Relaxed structures from a DFT study of the aqueous oxidation of the Si-Ge bond of Si(OSiH3)2(GeH3)-GeH3 (a cluster model of SiGe under its native oxide) by HO2⁻; 3 further explicit waters, multistep oxidation

They can include metastable forms and fragments. Learned potentials proposed many of the starting structures.

The reactants' complex (2 Ge, 19 H, 7 O and 3 Si atoms, charge -1, singlet), relaxed in B3LYP-D4 in a continuum of water:
31
pbc="F F F"
Si -2.35 -1.112 1.123
O -0.994 -0.222 0.769
Si -0.521 1.345 0.495
Ge -0.95 1.926 -1.784
O 1.107 1.379 0.761
Si 2.21 1.163 1.981
Ge -1.623 2.787 2.064
O 1.252 -1.981 0.252
O 1.254 -1.879 -1.208
O 2.481 0.386 -1.753
O -1.224 -2.18 -2.033
O 2.361 -4.119 -2.013
H -1.94 -2.527 1.228
H -3.369 -0.932 0.065
H -2.902 -0.642 2.417
H -0.673 0.753 -2.743
H -0.084 3.13 -2.207
H -2.434 2.328 -1.926
H 1.746 0.096 2.899
H 2.356 2.433 2.73
H 3.499 0.789 1.362
H -1.292 4.261 1.758
H -1.171 2.474 3.506
H -3.152 2.605 1.982
H 1.928 -3.264 -1.694
H 2.162 0.983 -1.058
H 2.015 -0.485 -1.548
H -1.555 -1.281 -2.172
H -0.28 -2.051 -1.702
H 0.507 -1.4 0.501
H 1.639 -4.763 -2.049

The products' complex (2 Ge, 19 H, 7 O and 3 Si atoms, charge -1, singlet), relaxed in B3LYP-D4 in a continuum of water:
31
pbc="F F F"
Si 0.384 1.893 -2.522
O -0.152 0.412 -2.059
Si -0.118 -0.741 -0.873
Ge 0.215 -2.834 -1.962
O -1.642 -0.749 -0.223
Si -3.214 -0.452 -0.599
Ge -1.106 2.323 1.648
O 0.522 1.568 1.917
O 0.971 -0.433 0.245
O 0.721 -0.231 4.035
O 1.388 -2.222 2.157
O 3.411 0.343 -0.511
H 1.228 2.508 -1.468
H -0.78 2.771 -2.789
H 1.182 1.755 -3.765
H 1.587 -2.9 -2.673
H -0.861 -3.115 -3.038
H 0.169 -4.018 -0.968
H -4.037 -0.737 0.599
H -3.399 0.964 -1
H -3.65 -1.328 -1.716
H -1.069 3.615 2.477
H -2.196 1.358 2.149
H -1.27 2.605 0.145
H 0.695 0.824 1.264
H 0.619 0.487 3.368
H 0.981 -1.001 3.483
H 1.258 -1.572 1.404
H 2.328 -2.451 2.134
H 3.34 1.301 -0.624
H 2.495 0.056 -0.235

An intermediate (2 Ge, 19 H, 7 O and 3 Si atoms, charge -1, singlet), relaxed in B3LYP-D4 in a continuum of water:
31
pbc="F F F"
Si -0.036 -2.725 -0.163
O -0.403 -1.112 -0.264
Si 0.119 0.121 0.795
Ge 2.175 1.284 0.279
O 1.083 -1.07 1.697
Si 1.843 -1.467 3.074
Ge -1.366 0.529 2.65
O -0.669 1.43 -0.201
O -2.132 1.401 -0.231
O -0.881 0.643 -4.313
O 0.005 2.527 -2.571
O -2.265 -0.48 -2.186
H 1.404 -3.006 -0.365
H -0.507 -3.352 1.094
H -0.782 -3.349 -1.288
H 3.086 0.358 -0.571
H 2.976 1.544 1.583
H 2.134 2.642 -0.467
H 0.979 -2.308 3.946
H 3.069 -2.249 2.757
H 2.252 -0.269 3.856
H -1.913 1.974 2.772
H -2.612 -0.397 2.638
H -0.673 0.232 4.01
H -2.311 0.788 -0.992
H -1.456 1.081 -4.959
H -0.518 1.376 -3.75
H -0.21 2.119 -1.69
H 0.962 2.676 -2.541
H -1.812 -0.125 -2.987
H -1.54 -0.816 -1.613
